Relaxed point defects in Bi2Te2Se (R-3m)

Each is one defect in a periodic cell, named by the atoms that it adds and removes. Nearby atoms may have rearranged, and its site needn't be the most stable one. Unless it was free, the lattice is the bulk crystal's, which may come from another functional.

One interstitial Co atom (Bi20CoSe10Te20, charge +3), relaxed in r2SCAN+rVV10:
51
Lattice="10.7565 -3.7261 0 -4.3026 2.4841 -10.3111 0 14.9046 0" pbc="T T T"
Se 4.304 2.492 -10.31
Se 2.213 6.256 -10.276
Se 0.05 9.91 -10.211
Se 2.127 13.62 -10.185
Bi 6.463 8.694 -8.657
Bi 6.465 1.137 -8.5
Bi 0.039 4.996 -8.477
Bi -2.103 16.107 -8.483
Bi 2.188 1.257 -8.42
Bi 4.37 4.913 -8.43
Bi -2.206 8.639 -8.381
Bi 2.107 8.754 -8.444
Bi 4.262 12.391 -8.409
Bi 0.001 12.523 -8.391
Te 4.332 -0.014 -6.686
Te 6.446 3.612 -6.691
Te -2.126 3.683 -6.744
Te 2.177 3.771 -6.709
Te -0.016 7.433 -6.686
Te 2.074 11.22 -6.654
Te 0.001 14.97 -6.658
Te 4.476 7.542 -6.627
Te 6.448 10.976 -6.631
Te -2.338 11.274 -6.613
Co 6.444 8.687 -5.161
Te 2.149 6.145 -3.664
Te 6.468 6.412 -3.686
Te 4.506 9.834 -3.698
Te 8.456 9.847 -3.681
Te 0.079 9.889 -3.668
Te 6.468 -1.129 -3.631
Te -0.03 2.44 -3.613
Te 4.281 2.523 -3.583
Te 8.58 2.505 -3.632
Te 2.167 13.678 -3.641
Bi 8.54 -2.443 -1.884
Bi -0.034 4.952 -1.898
Bi 8.652 4.997 -1.9
Bi 2.15 8.593 -1.932
Bi 0.042 12.365 -1.868
Bi 4.355 12.49 -1.938
Bi 2.114 1.219 -1.848
Bi 6.447 1.346 -1.82
Bi 4.258 5.001 -1.837
Bi 6.453 8.698 -1.659
Se 0.036 7.495 -0.132
Se 2.118 11.194 -0.1
Se 4.28 -0.135 -0.01
Se 2.178 3.852 -0.005
Se 8.613 7.451 0.001
Se 10.696 11.131 -0.048

One interstitial Co atom (Bi20CoSe10Te20, charge +1, atomic moments summing to 2 μB), relaxed in r2SCAN+rVV10:
51
Lattice="10.7565 -3.7261 0 -4.3026 2.4841 -10.3111 0 14.9046 0" pbc="T T T"
Se 2.176 6.258 -10.309
Se 0.03 9.958 -10.282
Se 2.145 13.655 -10.267
Bi 6.47 8.713 -8.57
Bi 6.459 1.205 -8.495
Bi 2.172 1.256 -8.46
Bi 0.022 4.986 -8.493
Bi 4.333 4.97 -8.465
Bi -0.006 12.481 -8.461
Bi -2.132 16.142 -8.48
Bi -2.173 8.678 -8.433
Bi 2.15 8.736 -8.443
Bi 4.28 12.42 -8.445
Te 4.31 0.009 -6.7
Te -2.147 3.728 -6.732
Te 6.444 3.695 -6.713
Te 2.156 3.752 -6.72
Te -0.024 7.448 -6.71
Te 4.37 7.502 -6.673
Te 6.436 11.116 -6.683
Te -2.239 11.241 -6.674
Te 2.101 11.215 -6.687
Te -0.002 14.944 -6.698
Co 6.456 8.714 -5.162
Te 6.479 6.309 -3.651
Te 4.394 9.912 -3.659
Te 8.542 9.925 -3.663
Te 6.466 -1.171 -3.624
Te 0 2.494 -3.612
Te 4.304 2.522 -3.602
Te 8.599 2.516 -3.632
Te 2.159 6.209 -3.64
Te 0.055 9.939 -3.649
Te 2.18 13.698 -3.628
Bi 8.578 -2.445 -1.867
Bi -0.015 4.994 -1.876
Bi 4.288 5.011 -1.853
Bi 8.631 5.009 -1.886
Bi 2.161 8.67 -1.873
Bi 0.005 12.417 -1.889
Bi 4.331 12.476 -1.902
Bi 2.134 1.259 -1.842
Bi 6.452 1.317 -1.84
Bi 6.445 8.713 -1.768
Se 0.013 7.496 -0.066
Se 2.127 11.196 -0.05
Se 4.29 -0.04 -0.013
Se 8.608 0.019 -0.013
Se 2.17 3.803 -0.01
Se 8.608 7.472 -0.011
Se 10.735 11.169 -0.025

One interstitial Co atom (Bi20CoSe10Te20, charge -1), relaxed in r2SCAN+rVV10:
51
Lattice="10.7565 -3.7261 0 -4.3026 2.4841 -10.3111 0 14.9046 0" pbc="T T T"
Se 4.283 2.479 -10.285
Se -2.158 6.227 -10.288
Se 2.149 6.226 -10.292
Bi 6.374 8.616 -8.58
Bi 0.096 12.346 -8.556
Bi -2.13 16.182 -8.507
Bi 2.121 1.191 -8.433
Bi 6.456 1.26 -8.412
Bi -0.034 4.979 -8.432
Bi 4.255 4.965 -8.408
Bi 2.176 8.693 -8.378
Bi -2.16 8.765 -8.424
Bi 4.365 12.359 -8.394
Co -2.171 13.529 -8.084
Te 4.289 -0.02 -6.672
Te 2.085 3.682 -6.68
Te 6.425 3.764 -6.673
Te -0.036 7.483 -6.684
Te 6.557 11.093 -6.69
Te -2.169 11.285 -6.665
Te -0.109 14.831 -6.702
Te -2.176 3.819 -6.621
Te 4.23 7.399 -6.603
Te 2.223 11.145 -6.594
Te 6.509 -1.202 -3.633
Te 0.039 2.475 -3.617
Te 4.333 2.481 -3.599
Te 8.636 2.506 -3.611
Te 2.154 6.176 -3.618
Te 6.466 6.217 -3.61
Te 4.309 9.948 -3.622
Te 0.004 9.96 -3.609
Te 8.594 9.962 -3.608
Te 2.173 13.682 -3.597
Bi 8.596 4.973 -1.853
Bi 2.153 8.692 -1.861
Bi 6.452 8.709 -1.851
Bi 4.348 12.442 -1.858
Bi 8.602 -2.465 -1.833
Bi 2.148 1.261 -1.828
Bi 6.47 1.253 -1.814
Bi -0.001 4.96 -1.832
Bi 4.295 4.961 -1.836
Bi -0.01 12.451 -1.836
Se 2.181 11.209 -0.118
Se 10.748 -3.699 -0.005
Se 4.356 0.022 -0.016
Se 10.742 3.658 -0.016
Se 4.286 7.432 -0.023
Se 8.57 7.505 -0.017
Se 6.503 11.21 -0.026

One interstitial Co atom (Bi20CoSe10Te20, atomic moments summing to 1.3 μB), relaxed in r2SCAN+rVV10:
51
Lattice="10.7565 -3.7261 0 -4.3026 2.4841 -10.3111 0 14.9046 0" pbc="T T T"
Se 0.017 9.95 -10.272
Se 2.137 13.647 -10.271
Bi 6.469 8.716 -8.556
Bi 6.456 1.206 -8.501
Bi 2.156 1.258 -8.462
Bi 0.015 4.991 -8.492
Bi 4.334 4.969 -8.47
Bi 4.287 12.415 -8.465
Bi -0.015 12.484 -8.482
Bi -2.137 16.154 -8.498
Bi -2.179 8.684 -8.432
Bi 2.16 8.736 -8.436
Te 4.294 0.007 -6.72
Te -2.15 3.731 -6.741
Te 6.42 3.689 -6.71
Te 2.161 3.762 -6.732
Te -0.013 7.459 -6.706
Te -2.214 11.233 -6.669
Te 2.108 11.219 -6.699
Te 6.445 11.158 -6.688
Te -0.024 14.943 -6.708
Te 4.388 7.51 -6.647
Co 6.457 8.711 -5.164
Te 4.37 9.915 -3.665
Te 8.525 9.922 -3.692
Te 6.49 -1.166 -3.622
Te -0.003 2.485 -3.608
Te 4.306 2.514 -3.595
Te 8.622 2.518 -3.614
Te 2.177 6.215 -3.625
Te 6.457 6.265 -3.646
Te 0.048 9.932 -3.634
Te 2.17 13.692 -3.626
Bi 8.579 -2.445 -1.865
Bi 0 4.987 -1.872
Bi 8.625 5.014 -1.869
Bi 2.172 8.671 -1.852
Bi -0.004 12.416 -1.899
Bi 4.336 12.466 -1.901
Bi 2.139 1.258 -1.842
Bi 6.458 1.318 -1.833
Bi 4.288 4.996 -1.833
Bi 6.448 8.71 -1.782
Se 0.021 7.505 -0.064
Se 2.14 11.203 -0.062
Se 4.292 -0.024 -0.022
Se 8.608 0.019 -0.011
Se 2.166 3.787 -0.001
Se 6.477 3.78 0.001
Se 8.609 7.472 -0.011
Se 10.737 11.164 -0.024

One interstitial Co atom (Bi20CoSe10Te20, charge +2, atomic moments summing to 2.8 μB), relaxed in r2SCAN+rVV10:
51
Lattice="10.7565 -3.7261 0 -4.3026 2.4841 -10.3111 0 14.9046 0" pbc="T T T"
Se 2.179 6.242 -10.297
Se 0.021 9.932 -10.253
Se 2.144 13.647 -10.238
Bi 6.466 8.691 -8.633
Bi 6.458 1.172 -8.483
Bi 4.336 4.927 -8.456
Bi 0.023 4.974 -8.476
Bi 2.115 8.735 -8.458
Bi -2.102 16.135 -8.481
Bi 2.172 1.247 -8.433
Bi -2.187 8.617 -8.423
Bi 4.26 12.415 -8.439
Bi 0.016 12.485 -8.435
Te 4.314 -0.009 -6.686
Te -2.144 3.699 -6.724
Te 2.16 3.748 -6.71
Te 6.434 3.664 -6.695
Te -0.019 7.433 -6.695
Te 4.377 7.489 -6.691
Te 6.449 11.079 -6.698
Te -2.262 11.228 -6.685
Te 2.095 11.199 -6.671
Te -0.006 14.933 -6.67
Co 6.451 8.689 -5.163
Te 6.475 -1.173 -3.62
Te -0.003 2.462 -3.61
Te 4.3 2.507 -3.593
Te 8.595 2.494 -3.63
Te 2.163 6.182 -3.648
Te 6.466 6.304 -3.62
Te 0.061 9.912 -3.649
Te 4.416 9.886 -3.634
Te 8.534 9.899 -3.628
Te 2.176 13.678 -3.626
Bi 8.577 -2.444 -1.864
Bi -0.016 4.964 -1.887
Bi 8.653 4.974 -1.876
Bi 2.139 8.629 -1.884
Bi 0.038 12.38 -1.861
Bi 4.342 12.495 -1.896
Bi 2.133 1.233 -1.843
Bi 6.455 1.312 -1.832
Bi 4.26 4.976 -1.838
Bi 6.447 8.696 -1.688
Se 0.013 7.465 -0.08
Se 2.137 11.181 -0.065
Se 4.292 -0.068 -0.005
Se 8.609 0.001 -0.003
Se 2.167 3.791 -0.003
Se 8.607 7.452 -0.003
Se 10.733 11.145 -0.021
